Relaxed surfaces of SrPdIn3 (I4mm)

Miller indices refer to the conventional cell with roughly a = 4.7 Å, c = 11.8 Å. A slab's termination, or an adsorbate's site, needn't be the most stable one. Unless it was free, the lattice is the bulk crystal's, which may come from another functional.

A (112) slab (18 In, 6 Pd and 6 Sr atoms), relaxed in r2SCAN with the first 10 atoms held:
30
Lattice="6.8105 0 0 0 6.5668 0 0 0 31.058" pbc="T T F"
In 1.07 0 13.453
In 5.414 1.642 13.97
Sr 2.146 3.283 14.045
In 5.414 4.925 13.97
Pd 3.387 0 14.728
In 6.298 3.283 16.33
In 3.831 1.642 16.846
In 3.831 4.925 16.846
Sr 0.563 0 16.922
Pd 1.804 3.283 17.605
In 4.22 0 7.757
In 1.821 1.719 8.118
In 1.821 4.848 8.118
Sr 5.354 3.283 8.382
Pd 6.638 0 8.857
In 2.736 3.283 10.634
In 0.269 1.615 11.017
In 0.269 4.952 11.017
Sr 3.794 0 11.266
Pd 5.09 3.283 11.846
In 4.707 0 19.177
In 2.301 1.698 19.765
Sr 5.798 3.283 19.824
In 2.301 4.869 19.765
Pd 0.262 0 20.351
In 3.141 3.283 22.357
Sr 4.348 0 22.552
In 0.821 1.499 22.601
In 0.821 5.068 22.601
Pd 5.703 3.283 22.874

A (110) slab (30 In, 10 Pd and 10 Sr atoms), relaxed in r2SCAN:
50
Lattice="6.5668 0 0 0 11.9335 0 0 0 31.8171" pbc="T T F"
In 0 7.349 7.773
Sr 3.283 5.913 7.98
Pd 0 4.753 8.25
In 1.787 9.116 9.261
In 4.78 9.116 9.261
In 1.727 3.044 9.373
In 4.84 3.044 9.373
In 0 0.965 10.629
Pd 0 10.281 10.918
Sr 3.283 11.841 11.029
Pd 3.283 4.467 11.146
Sr 0 5.89 11.089
In 3.283 7.108 11.096
In 1.575 2.907 12.578
In 4.991 2.907 12.578
In 1.633 8.984 12.64
In 4.934 8.984 12.64
Pd 0 4.403 14.23
Sr 0 11.806 14.177
In 3.283 1.109 14.275
Sr 3.283 5.803 14.272
In 0 7.054 14.34
Pd 3.283 10.401 14.271
In 1.641 3.043 15.898
In 4.926 3.043 15.898
In 1.641 9.009 15.92
In 4.926 9.009 15.92
In 0 1.087 17.477
Pd 3.283 4.435 17.546
In 3.283 7.075 17.542
Sr 3.283 11.77 17.545
Sr 0 5.839 17.64
Pd 0 10.37 17.587
In 1.633 3.017 19.178
In 4.934 3.017 19.178
In 1.575 8.874 19.239
In 4.991 8.874 19.239
In 3.283 1.142 20.722
Pd 3.283 10.434 20.671
Sr 0 11.856 20.728
Sr 3.283 5.874 20.788
Pd 0 4.314 20.899
In 0 6.932 21.188
In 1.727 9.011 22.444
In 4.84 9.011 22.444
In 1.787 3.15 22.557
In 4.78 3.15 22.557
Pd 0 10.72 23.567
Sr 3.283 11.88 23.837
In 0 1.382 24.044

A (101) slab (12 In, 4 Pd and 4 Sr atoms), relaxed in r2SCAN with the first 10 atoms held:
20
Lattice="4.6435 0 0 -2.3217 6.4025 0 0 0 31.5709" pbc="T T F"
Sr 2.322 4.809 12.027
In 2.322 1.04 13.052
In 0 2.822 13.746
Pd 0 5.287 14.705
In 0 0.199 15.216
Sr 2.322 3.125 16.355
In 0 5.759 17.38
In 0 1.138 18.073
Pd 0 3.603 19.032
In 2.322 4.917 19.543
Sr 0 0.138 8.109
In 2.322 2.738 8.657
In 0 4.387 9.318
Pd 2.322 0.522 10.335
In 0 1.907 10.957
Sr 2.322 1.426 20.681
In 0 4.232 21.66
In 2.322 5.799 22.701
Pd 0 1.981 23.044
In 2.322 2.906 23.94

A (100) slab (18 In, 6 Pd and 6 Sr atoms), relaxed in r2SCAN:
30
Lattice="4.6435 0 0 0 11.9335 0 0 0 27.0086" pbc="T T F"
In 0 2.819 7.496
In 2.322 10.824 7.477
In 0 8.955 7.606
Pd 2.322 1.514 7.897
Sr 2.322 6.078 7.881
Pd 0 7.459 9.869
Sr 0 0.133 9.987
In 0 4.796 9.986
In 2.322 8.957 9.952
In 2.322 2.96 10.125
In 0 8.837 12.217
In 2.322 10.796 12.333
Pd 2.322 1.508 12.431
In 0 2.909 12.357
Sr 2.322 6.055 12.364
Sr 0 0.088 14.644
Pd 0 7.475 14.577
In 0 4.829 14.676
In 2.322 8.875 14.652
In 2.322 2.87 14.792
In 0 8.927 16.883
Sr 2.322 6.1 17.021
In 2.322 10.763 17.022
Pd 2.322 1.492 17.14
In 0 2.99 17.057
Sr 0 0.112 19.128
Pd 0 7.48 19.111
In 2.322 2.988 19.403
In 0 4.857 19.532
In 2.322 8.786 19.513
